Relaxed structures: MgBr2 on CdPSe3

In the stack, the two sheets are strained by up to about 3% to share a cell.

The stack (Br26Cd8Mg13P8Se24), relaxed in r2SCAN+rVV10:
79
Lattice="13.422 0 0 -6.711 11.6238 0 0 0 24.2209" pbc="T T F"
Se -1.029 2.03 7.03
Se 5.684 2.027 7.036
Se 2.115 3.909 7.027
Se 8.825 3.908 7.034
Se -1.086 5.69 7.032
Se 5.625 5.688 7.036
Se -4.381 7.838 7.03
Se 2.328 7.838 7.033
Se -1.241 9.721 7.034
Se 5.467 9.718 7.033
Se -4.439 11.499 7.032
Se 2.267 11.498 7.03
P 0.002 3.877 7.647
P 6.712 3.875 7.655
P -3.355 9.685 7.652
P 3.353 9.686 7.651
Cd 3.357 1.938 8.717
Cd 10.065 1.938 8.717
Cd 0 7.75 8.717
Cd 6.712 7.748 8.718
Cd 6.713 0 8.828
Cd 13.421 -0.001 8.818
Cd -3.356 5.815 8.826
Cd 3.356 5.81 8.826
P 0.006 3.876 9.89
P 6.713 3.875 9.902
P -3.357 9.683 9.897
P 3.35 9.688 9.896
Se 1.092 2.055 10.492
Se 7.798 2.062 10.523
Se -2.105 3.847 10.514
Se 4.6 3.841 10.523
Se 1.041 5.721 10.51
Se 7.741 5.724 10.521
Se -2.271 7.868 10.518
Se 4.437 7.877 10.522
Se -5.478 9.645 10.501
Se 1.235 9.658 10.517
Se -2.331 11.529 10.524
Se 4.377 11.542 10.499
Br 8.055 0.464 14.172
Br 4.445 1.369 14.169
Br 0.815 2.257 14.194
Br 10.63 3.141 14.18
Br 7.018 4.043 14.163
Br 3.402 4.944 14.161
Br -0.215 5.832 14.176
Br -3.817 6.725 14.16
Br 5.995 7.619 14.162
Br 2.38 8.514 14.165
Br -1.237 9.41 14.164
Br -4.846 10.312 14.187
Br 4.962 11.197 14.19
Mg 0.301 0.168 15.74
Mg 10.11 1.064 15.734
Mg 6.512 1.97 15.725
Mg 2.884 2.846 15.704
Mg -0.726 3.747 15.737
Mg 9.088 4.644 15.701
Mg 5.466 5.535 15.711
Mg 1.864 6.439 15.712
Mg -1.752 7.324 15.72
Mg 8.054 8.202 15.711
Mg 4.448 9.109 15.712
Mg 0.82 9.997 15.716
Mg -2.781 10.904 15.717
Br 7.537 6.126 17.25
Br 2.379 0.769 17.261
Br 12.178 1.662 17.269
Br 8.569 2.56 17.26
Br 4.951 3.452 17.251
Br 1.346 4.347 17.253
Br -2.277 5.241 17.26
Br 3.926 7.026 17.253
Br 0.311 7.918 17.258
Br -3.303 8.813 17.253
Br 6.506 9.699 17.259
Br 2.888 10.595 17.255
Br -0.72 11.497 17.255
